Relaxed structures from a DFT study of MoOCl adsorbed on Si-terminated Mo3Si(110)

They can include metastable forms and reference structures, such as a clean host or a free molecule. Learned potentials proposed many of the starting structures, and made any amorphous part.

A slab (ClMo49OSi24), relaxed in rev-vdW-DF2 with the first 32 atoms held:
75
Lattice="11.9807 0 0 -3.9936 11.2955 0 0 0 22.5" pbc="T T F"
Si 5.99 0 6
Si 9.984 1.412 6
Si 1.997 2.824 6
Si 5.99 4.236 6
Si -1.997 5.648 6
Si 1.997 7.06 6
Si 5.99 8.472 6
Si -1.997 9.884 6
Mo 0.499 0.706 6.865
Mo 3.494 0.706 6.865
Mo -0.499 3.53 6.865
Mo 8.486 3.53 6.865
Mo 4.493 6.354 6.865
Mo 7.488 6.354 6.865
Mo 0.499 9.178 6.865
Mo 3.494 9.178 6.865
Mo 7.987 0.706 7.729
Mo 5.99 2.118 7.729
Mo 3.994 3.53 7.729
Mo 1.997 4.942 7.729
Mo 0 6.354 7.729
Mo -1.997 7.766 7.729
Mo 7.987 9.178 7.729
Mo 5.99 10.589 7.729
Mo 1.498 2.118 8.594
Mo 10.483 2.118 8.594
Mo 6.489 4.942 8.594
Mo 9.485 4.942 8.594
Mo 2.496 7.766 8.594
Mo 5.491 7.766 8.594
Mo -1.498 10.589 8.594
Mo 1.498 10.589 8.594
Si 0.001 -0.001 9.442
Si 3.998 1.398 9.446
Si 7.994 2.839 9.432
Si -0.012 4.237 9.434
Si 4.007 5.656 9.441
Si 7.991 7.052 9.419
Si 0.019 8.486 9.448
Si 3.983 9.879 9.434
Mo 9.418 0.631 10.317
Mo 6.546 0.795 10.315
Mo 2.537 3.569 10.278
Mo -1.429 6.452 10.315
Mo -2.538 9.087 10.32
Mo 5.43 3.484 10.362
Mo 1.475 6.274 10.358
Mo 6.553 9.25 10.354
Mo 8.011 4.954 11.135
Mo 6.019 6.369 11.108
Mo 4.016 7.801 11.115
Mo 1.989 0.695 11.161
Mo -0.015 2.098 11.154
Mo 9.985 3.523 11.153
Mo 2.01 9.188 11.183
Mo -0.002 10.583 11.169
Mo 0.423 4.839 12.043
Mo 4.421 2.068 12.087
Mo 7.512 2.222 12.1
Mo 3.531 5.035 12.059
Mo 8.455 7.7 12.096
Mo -0.443 7.809 12.142
Mo 4.441 10.552 12.098
Mo 7.541 10.672 12.098
Si 6.026 0.096 12.692
Si 9.918 1.355 12.692
Si 2.028 2.896 12.69
Si -1.953 5.71 12.688
Si -2.039 9.811 12.7
Si 5.961 4.276 12.781
Si 1.94 7.055 12.769
Si 6.013 8.549 12.764
Mo 5.106 6.46 13.718
O 3.109 6.333 13.833
Cl 6.238 6.438 15.709

A slab (ClMo49OSi24), relaxed in rev-vdW-DF2 with the first 32 atoms held:
75
Lattice="11.9807 0 0 -3.9936 11.2955 0 0 0 22.5" pbc="T T F"
Si 5.99 0 6
Si 9.984 1.412 6
Si 1.997 2.824 6
Si 5.99 4.236 6
Si -1.997 5.648 6
Si 1.997 7.06 6
Si 5.99 8.472 6
Si -1.997 9.884 6
Mo 0.499 0.706 6.865
Mo 3.494 0.706 6.865
Mo -0.499 3.53 6.865
Mo 8.486 3.53 6.865
Mo 4.493 6.354 6.865
Mo 7.488 6.354 6.865
Mo 0.499 9.178 6.865
Mo 3.494 9.178 6.865
Mo 7.987 0.706 7.729
Mo 5.99 2.118 7.729
Mo 3.994 3.53 7.729
Mo 1.997 4.942 7.729
Mo 0 6.354 7.729
Mo -1.997 7.766 7.729
Mo 7.987 9.178 7.729
Mo 5.99 10.589 7.729
Mo 1.498 2.118 8.594
Mo 10.483 2.118 8.594
Mo 6.489 4.942 8.594
Mo 9.485 4.942 8.594
Mo 2.496 7.766 8.594
Mo 5.491 7.766 8.594
Mo -1.498 10.589 8.594
Mo 1.498 10.589 8.594
Si 0.013 0.008 9.441
Si 3.997 1.404 9.419
Si 8.007 2.838 9.448
Si -0.01 4.231 9.434
Si 3.994 5.647 9.442
Si 7.992 7.046 9.446
Si 0.007 8.487 9.432
Si 3.982 9.885 9.434
Mo 6.558 0.804 10.314
Mo 5.449 3.44 10.319
Mo 1.43 6.279 10.317
Mo -1.441 6.443 10.315
Mo 6.531 9.217 10.278
Mo 9.461 0.626 10.358
Mo 2.56 3.601 10.355
Mo -2.557 9.132 10.363
Mo 2.026 0.722 11.109
Mo 0.023 2.153 11.116
Mo 0.024 10.602 11.136
Mo 9.998 3.541 11.183
Mo 7.985 4.935 11.169
Mo 5.983 6.343 11.161
Mo 3.979 7.745 11.154
Mo 1.998 9.171 11.153
Mo 4.418 10.485 12.042
Mo 4.463 2.052 12.096
Mo 7.544 2.161 12.142
Mo 0.448 4.904 12.099
Mo 3.548 5.023 12.098
Mo 8.415 7.715 12.087
Mo -0.474 7.869 12.1
Mo 7.524 10.681 12.058
Si 6.036 0.062 12.688
Si 5.949 4.164 12.7
Si -1.96 5.744 12.692
Si 1.931 7.002 12.692
Si 6.022 8.542 12.69
Si 9.927 1.406 12.768
Si 2.02 2.9 12.765
Si -2.026 9.924 12.782
Mo 1.111 0.811 13.717
O 11.094 0.682 13.834
Cl 2.234 0.788 15.713

A slab (ClMo49OSi24), relaxed in rev-vdW-DF2 with the first 32 atoms held:
75
Lattice="11.9807 0 0 -3.9936 11.2955 0 0 0 22.5" pbc="T T F"
Si 5.99 0 6
Si 9.984 1.412 6
Si 1.997 2.824 6
Si 5.99 4.236 6
Si -1.997 5.648 6
Si 1.997 7.06 6
Si 5.99 8.472 6
Si -1.997 9.884 6
Mo 0.499 0.706 6.865
Mo 3.494 0.706 6.865
Mo -0.499 3.53 6.865
Mo 8.486 3.53 6.865
Mo 4.493 6.354 6.865
Mo 7.488 6.354 6.865
Mo 0.499 9.178 6.865
Mo 3.494 9.178 6.865
Mo 7.987 0.706 7.729
Mo 5.99 2.118 7.729
Mo 3.994 3.53 7.729
Mo 1.997 4.942 7.729
Mo 0 6.354 7.729
Mo -1.997 7.766 7.729
Mo 7.987 9.178 7.729
Mo 5.99 10.589 7.729
Mo 1.498 2.118 8.594
Mo 10.483 2.118 8.594
Mo 6.489 4.942 8.594
Mo 9.485 4.942 8.594
Mo 2.496 7.766 8.594
Mo 5.491 7.766 8.594
Mo -1.498 10.589 8.594
Mo 1.498 10.589 8.594
Si 0.014 0.016 9.441
Si 3.983 1.406 9.43
Si 7.99 2.827 9.447
Si 0 4.226 9.446
Si 4.002 5.661 9.438
Si 7.974 7.048 9.439
Si 0.008 8.489 9.444
Si 3.998 9.878 9.424
Mo 9.432 0.62 10.324
Mo 5.427 3.448 10.322
Mo 2.551 3.623 10.314
Mo 1.431 6.311 10.346
Mo -1.455 6.406 10.271
Mo -2.535 9.086 10.327
Mo 6.557 9.266 10.314
Mo 6.542 0.775 10.356
Mo 4.003 7.772 11.147
Mo 2.04 9.184 11.103
Mo 0.006 10.616 11.122
Mo 2.005 0.722 11.166
Mo -0.004 2.123 11.168
Mo 9.98 3.523 11.171
Mo 7.983 4.932 11.17
Mo 5.995 6.346 11.161
Mo 4.438 2.066 12.097
Mo 7.53 2.175 12.113
Mo 0.47 4.933 12.103
Mo 3.534 5.025 12.107
Mo 8.448 7.698 12.09
Mo -0.435 7.913 12.103
Mo 4.459 10.522 12.099
Mo 7.545 10.646 12.118
Si 9.941 1.341 12.699
Si 2.035 2.912 12.687
Si 5.937 4.172 12.697
Si -1.929 5.743 12.684
Si 6.042 8.533 12.684
Si -2.031 9.843 12.704
Si 6.008 0.025 12.766
Si 2.019 7.012 12.841
Mo 0.857 9.299 13.76
O 2.033 7.948 14.305
Cl -0.397 10.373 15.379

A slab (ClMo49OSi24), relaxed in rev-vdW-DF2 with the first 32 atoms held:
75
Lattice="11.9807 0 0 -3.9936 11.2955 0 0 0 22.5" pbc="T T F"
Si 5.99 0 6
Si 9.984 1.412 6
Si 1.997 2.824 6
Si 5.99 4.236 6
Si -1.997 5.648 6
Si 1.997 7.06 6
Si 5.99 8.472 6
Si -1.997 9.884 6
Mo 0.499 0.706 6.865
Mo 3.494 0.706 6.865
Mo -0.499 3.53 6.865
Mo 8.486 3.53 6.865
Mo 4.493 6.354 6.865
Mo 7.488 6.354 6.865
Mo 0.499 9.178 6.865
Mo 3.494 9.178 6.865
Mo 7.987 0.706 7.729
Mo 5.99 2.118 7.729
Mo 3.994 3.53 7.729
Mo 1.997 4.942 7.729
Mo 0 6.354 7.729
Mo -1.997 7.766 7.729
Mo 7.987 9.178 7.729
Mo 5.99 10.589 7.729
Mo 1.498 2.118 8.594
Mo 10.483 2.118 8.594
Mo 6.489 4.942 8.594
Mo 9.485 4.942 8.594
Mo 2.496 7.766 8.594
Mo 5.491 7.766 8.594
Mo -1.498 10.589 8.594
Mo 1.498 10.589 8.594
Si 0.011 0.005 9.44
Si 7.977 2.825 9.427
Si -0.012 4.229 9.437
Si 4.002 5.639 9.436
Si 7.981 7.048 9.427
Si -0.001 8.486 9.445
Si 3.982 9.883 9.441
Si 3.98 1.395 9.452
Mo 9.403 0.64 10.335
Mo 6.543 0.806 10.342
Mo 5.438 3.423 10.323
Mo 1.454 6.308 10.283
Mo -2.548 9.088 10.312
Mo 6.552 9.25 10.309
Mo 2.515 3.604 10.365
Mo -1.438 6.399 10.36
Mo -0.023 2.083 11.109
Mo 9.958 3.522 11.089
Mo 7.958 4.936 11.119
Mo 5.982 6.359 11.148
Mo 1.986 0.7 11.186
Mo 3.995 7.773 11.153
Mo 1.999 9.187 11.167
Mo 0.008 10.597 11.174
Mo 4.429 2.073 12.138
Mo 0.443 4.852 12.072
Mo 3.548 5.028 12.059
Mo 8.456 7.663 12.09
Mo -0.429 7.822 12.086
Mo 4.424 10.486 12.088
Mo 7.557 10.592 12.099
Mo 7.589 2.261 12.206
Si 6.053 0.104 12.715
Si 9.992 1.206 12.714
Si 5.931 4.192 12.683
Si 1.95 6.98 12.697
Si 6.047 8.521 12.682
Si -2.023 9.788 12.695
Si 2.017 2.845 12.794
Si 9.984 5.639 12.779
Mo 10.721 3.362 13.602
O 0.755 3.508 13.821
Cl 8.521 3.054 14.687

A slab (ClMo49OSi24), relaxed in rev-vdW-DF2 with the first 32 atoms held:
75
Lattice="11.9807 0 0 -3.9936 11.2955 0 0 0 22.5" pbc="T T F"
Si 5.99 0 6
Si 9.984 1.412 6
Si 1.997 2.824 6
Si 5.99 4.236 6
Si -1.997 5.648 6
Si 1.997 7.06 6
Si 5.99 8.472 6
Si -1.997 9.884 6
Mo 0.499 0.706 6.865
Mo 3.494 0.706 6.865
Mo -0.499 3.53 6.865
Mo 8.486 3.53 6.865
Mo 4.493 6.354 6.865
Mo 7.488 6.354 6.865
Mo 0.499 9.178 6.865
Mo 3.494 9.178 6.865
Mo 7.987 0.706 7.729
Mo 5.99 2.118 7.729
Mo 3.994 3.53 7.729
Mo 1.997 4.942 7.729
Mo 0 6.354 7.729
Mo -1.997 7.766 7.729
Mo 7.987 9.178 7.729
Mo 5.99 10.589 7.729
Mo 1.498 2.118 8.594
Mo 10.483 2.118 8.594
Mo 6.489 4.942 8.594
Mo 9.485 4.942 8.594
Mo 2.496 7.766 8.594
Mo 5.491 7.766 8.594
Mo -1.498 10.589 8.594
Mo 1.498 10.589 8.594
Si 0.017 0.008 9.437
Si 3.986 1.416 9.443
Si 7.989 2.833 9.442
Si -0.009 4.226 9.438
Si 4.002 5.658 9.44
Si 7.985 7.048 9.445
Si 0.009 8.471 9.438
Si 3.978 9.875 9.44
Mo 9.43 0.623 10.301
Mo 6.51 0.79 10.346
Mo 5.431 3.449 10.327
Mo 2.576 3.598 10.316
Mo 1.425 6.283 10.311
Mo -1.435 6.443 10.332
Mo -2.52 9.097 10.343
Mo 6.551 9.255 10.306
Mo 1.992 0.724 11.15
Mo -0.001 10.592 11.093
Mo -0.01 2.118 11.151
Mo 9.982 3.542 11.162
Mo 7.983 4.94 11.172
Mo 5.986 6.339 11.166
Mo 3.999 7.761 11.154
Mo 1.99 9.162 11.153
Mo 7.554 2.204 12.076
Mo 0.437 4.888 12.09
Mo 3.549 4.995 12.105
Mo 8.417 7.672 12.081
Mo 4.494 10.521 12.087
Mo 7.515 10.652 12.092
Mo 4.359 1.987 12.23
Mo -0.413 7.89 12.203
Si 6.161 0.003 12.723
Si 9.941 1.354 12.682
Si 1.984 2.934 12.674
Si 5.919 4.124 12.714
Si -1.938 5.746 12.708
Si 1.982 6.972 12.669
Si 6.041 8.524 12.685
Si -2.13 9.841 12.735
Mo -0.011 10.762 13.752
O 3.829 1.188 14.201
Cl 0.133 8.599 14.797
